Relaxed surfaces of InTaSnO6 (P42nm)

Miller indices refer to the conventional cell with roughly a = 4.8 Å, c = 9.6 Å. A slab's termination, or an adsorbate's site, needn't be the most stable one. Unless it was free, the lattice is the bulk crystal's, which may come from another functional.

A (100) slab (6 In, 36 O, 6 Sn and 6 Ta atoms), relaxed in r2SCAN:
54
Lattice="4.7986 0 0 0 9.5623 0 0 0 28.8724" pbc="T T F"
O 0.54 7.871 7.296
O 0.678 1.777 7.395
O 0.777 4.709 7.513
Sn 0.041 6.379 8.449
In 0.051 9.55 8.368
Ta 0.227 3.189 8.472
O 3.769 4.77 9.2
O 3.76 1.712 9.256
O 3.703 7.901 9.379
O 1.452 3.137 9.884
O 1.41 6.508 9.946
O 1.491 9.534 9.97
Sn 2.497 1.59 10.829
Ta 2.401 7.972 10.824
In 2.493 4.813 10.865
O 3.347 9.514 11.727
O 3.471 3.132 11.782
O 3.398 6.542 11.789
O 1.026 1.742 12.273
O 0.953 4.752 12.342
O 1.029 7.92 12.288
In 0.055 0.005 13.24
Ta 0.07 3.176 13.228
Sn 0.048 6.4 13.239
O 3.95 4.748 14.104
O 3.891 1.738 14.162
O 3.858 7.916 14.237
O 1.459 3.135 14.636
O 1.492 6.519 14.71
O 1.551 9.529 14.768
Sn 2.448 1.619 15.634
In 2.454 4.786 15.633
Ta 2.469 7.958 15.644
O 3.352 9.533 16.53
O 3.428 3.139 16.585
O 3.425 6.523 16.6
O 0.999 1.761 17.083
O 0.948 4.733 17.145
O 1.072 7.913 17.09
In 0.094 0.032 18.008
Ta 0.002 3.191 18.048
Sn 0.097 6.371 18.044
O 3.809 1.727 18.927
O 3.89 4.752 18.903
O 3.851 7.919 18.988
O 1.304 3.12 19.494
O 1.361 6.493 19.616
O 1.37 9.551 19.673
Sn 2.44 1.598 20.424
Ta 2.627 7.97 20.401
In 2.45 4.769 20.504
O 3.177 9.49 21.359
O 3.077 6.558 21.477
O 2.939 3.09 21.576

A (110) slab (6 In, 36 O, 6 Sn and 6 Ta atoms), relaxed in r2SCAN:
54
Lattice="6.7862 0 0 0 9.5623 0 0 0 24.4806" pbc="T T F"
O 0 3.08 7.494
O 0 6.497 7.494
O 0 9.472 7.597
Ta 0 7.914 8.636
O 2.084 7.9 8.629
O 4.703 7.9 8.629
O 2.138 1.738 8.701
O 4.648 1.738 8.701
In 0 4.739 8.668
O 2.182 4.738 8.709
O 4.604 4.738 8.709
Sn 0 1.598 8.753
Sn 3.393 6.383 8.908
In 3.393 9.552 8.862
Ta 3.393 3.174 9.026
O 0 0.023 10.12
O 0 6.519 10.183
O 0 3.119 10.277
O 3.393 3.166 10.872
O 3.393 6.53 10.894
O 3.393 9.536 10.961
In 0 0.041 12.24
Sn 3.393 1.572 12.24
O 1.399 1.78 12.24
O 5.387 1.78 12.24
Ta 0 3.224 12.24
O 1.289 4.768 12.24
O 5.498 4.768 12.24
In 3.393 4.861 12.24
Sn 0 6.434 12.24
O 1.434 7.937 12.24
O 5.352 7.937 12.24
Ta 3.393 7.999 12.24
O 3.393 9.536 13.519
O 3.393 3.166 13.608
O 3.393 6.53 13.586
O 0 3.119 14.204
O 0 6.519 14.298
O 0 0.023 14.361
Ta 3.393 3.174 15.454
Sn 3.393 6.383 15.573
In 3.393 9.552 15.619
Sn 0 1.598 15.728
O 2.138 1.738 15.78
O 4.648 1.738 15.78
In 0 4.739 15.812
O 2.182 4.738 15.771
O 4.604 4.738 15.771
Ta 0 7.914 15.845
O 2.084 7.9 15.851
O 4.703 7.9 15.851
O 0 9.472 16.884
O 0 3.08 16.986
O 0 6.497 16.987

A (210) slab (10 In, 60 O, 10 Sn and 10 Ta atoms), relaxed in r2SCAN with the first 36 atoms held:
90
Lattice="9.5623 0 0 0 10.7299 0 0 0 25.4841" pbc="T T F"
Sn 1.615 5.365 10.922
In 4.781 5.365 10.922
Ta 7.96 5.365 10.922
O 1.734 7.31 11.57
O 7.913 7.258 11.553
O 4.748 7.389 11.596
O 3.132 1.515 11.742
O 6.515 1.498 11.793
O 9.529 1.471 11.872
In 0 8.584 11.994
Ta 3.179 8.584 11.994
Sn 6.396 8.584 11.994
O 9.529 4.967 12.117
O 3.132 4.923 12.247
O 6.515 4.94 12.195
O 4.748 9.779 12.393
O 1.734 9.858 12.419
O 7.913 9.909 12.436
Sn 1.615 1.073 13.067
In 4.781 1.073 13.067
Ta 7.96 1.073 13.067
O 1.734 3.018 13.716
O 7.913 2.966 13.699
O 4.748 3.097 13.742
O 6.515 7.936 13.939
O 3.132 7.953 13.888
O 9.529 7.909 14.018
In 0 4.292 14.14
Ta 3.179 4.292 14.14
Sn 6.396 4.292 14.14
O 6.515 0.648 14.341
O 9.529 0.675 14.263
O 3.132 0.631 14.393
O 4.748 5.487 14.539
O 1.734 5.566 14.565
O 7.913 5.617 14.582
O 8.164 4.989 6.746
O 4.817 5.445 7.037
O 1.683 5.748 6.955
In 9.403 6.324 7.63
O 3.067 9.349 7.569
O 6.452 10.019 7.557
O 9.548 10.157 7.62
Sn 6.554 4.717 7.714
Ta 3.158 5.015 7.76
O 8.124 7.803 7.939
O 6.195 2.852 7.966
O 3.076 3.215 8.094
Ta 7.964 9.592 8.52
In 4.764 9.635 8.723
Sn 1.591 9.765 8.785
O 1.752 1.016 9.296
O 7.96 0.87 9.353
O 4.649 0.97 9.414
O 6.53 5.641 9.538
O 3.139 5.745 9.501
O 9.553 5.737 9.682
Sn 6.408 2.074 9.777
In 9.551 2.09 9.884
Ta 3.221 2.182 9.873
O 0.054 9.22 9.993
O 6.465 9.184 10.032
O 7.954 3.48 10.195
O 3.117 9.278 10.178
O 4.745 3.349 10.344
O 1.645 3.422 10.307
Sn 1.584 7.474 15.28
In 4.72 7.45 15.347
Ta 7.901 7.401 15.366
O 3.126 3.551 15.972
O 6.523 3.627 16.092
O 1.757 9.545 16.081
O 7.86 9.471 16.119
O 4.678 9.586 16.074
Sn 6.337 0.018 16.223
Ta 3.162 0.092 16.162
O 9.539 3.626 16.16
In 9.546 10.677 16.223
O 9.46 7.198 16.422
O 3.062 7.116 16.516
O 6.473 7.112 16.491
O 4.75 1.176 16.902
O 1.723 1.198 16.957
O 7.877 1.164 17.045
Sn 1.596 3.243 17.388
In 4.769 3.334 17.44
Ta 7.951 3.042 17.47
O 9.476 3.09 18.561
O 6.551 3.296 18.613
O 3.091 3.457 18.617

A (201) slab (10 In, 60 O, 10 Sn and 10 Ta atoms), relaxed in r2SCAN with the first 37 atoms held:
90
Lattice="4.7986 0 0 0 19.7175 0 0 0 27.8907" pbc="T T F"
O 3.849 9.558 11.619
O 1.509 7.708 11.731
Sn 0 14.311 11.833
O 3.387 1.045 11.997
O 0.95 19.295 12.104
Ta 2.399 5.969 12.213
O 3.908 12.495 12.296
O 1.411 10.801 12.407
In 0 17.382 12.603
O 3.349 4.336 12.783
O 0.891 2.486 12.895
Sn 2.399 9.089 12.996
O 3.811 15.542 13.16
O 1.45 14.073 13.268
Ta 0 0.748 13.377
O 3.29 7.274 13.459
O 0.988 5.58 13.571
In 2.399 12.16 13.767
O 3.849 18.832 13.946
O 1.509 16.983 14.058
Sn 0 3.868 14.16
O 3.387 10.32 14.324
O 0.95 8.852 14.431
Ta 2.399 15.244 14.541
O 3.908 2.053 14.623
O 1.411 0.358 14.734
In 0 6.939 14.93
O 3.349 13.611 15.11
O 0.891 11.761 15.222
Sn 2.399 18.364 15.323
O 3.811 5.099 15.487
O 1.45 3.631 15.595
Ta 0 10.023 15.704
O 3.29 16.549 15.786
O 0.988 14.855 15.898
In 2.399 1.718 16.094
O 3.849 8.39 16.273
O 0.556 0.707 7.434
O 0.755 3.615 8.194
In 4.617 18.64 8.23
O 3.525 16.996 8.306
O 1.627 15.027 8.623
O 0.483 6.738 8.73
Ta 0.169 1.939 8.788
O 3.605 0.485 9.269
In 2.504 13.305 9.371
Sn 0.021 5.026 9.51
O 3.635 11.701 9.49
O 1.395 18.168 9.478
Ta 2.356 16.357 9.703
O 3.739 3.29 9.847
O 0.899 9.945 9.77
O 1.344 1.52 10.167
In 0.066 8.096 10.227
O 3.485 14.887 10.417
O 0.976 12.923 10.667
Sn 2.416 19.463 10.718
O 3.715 6.246 10.814
Ta 0.032 11.135 10.887
O 1.399 4.773 10.979
O 3.362 17.735 11.09
O 1.038 16.035 11.259
In 2.436 2.899 11.452
Sn 0.022 13.112 16.446
O 1.417 6.571 16.481
O 3.459 19.564 16.725
Ta 2.454 4.888 16.925
O 1.053 18.143 16.929
O 3.882 11.336 16.975
O 1.323 9.626 17.122
In 0.008 16.258 17.113
O 3.413 3.147 17.368
O 1.087 1.156 17.564
Sn 2.457 7.948 17.645
O 3.767 14.355 17.785
O 1.311 12.847 18.035
O 3.254 6.112 18.09
Ta 4.747 19.3 18.187
O 1.237 4.241 18.442
Sn 0.15 2.672 18.458
In 2.44 10.935 18.476
O 3.747 17.611 18.583
O 1.202 15.607 18.666
Ta 2.527 14.012 19.116
O 2.908 9.065 19.183
O 4.139 1.055 19.302
Sn 2.174 17.044 19.62
O 1.142 18.665 19.7
O 3.024 12.445 19.901
O 2.922 15.409 20.46
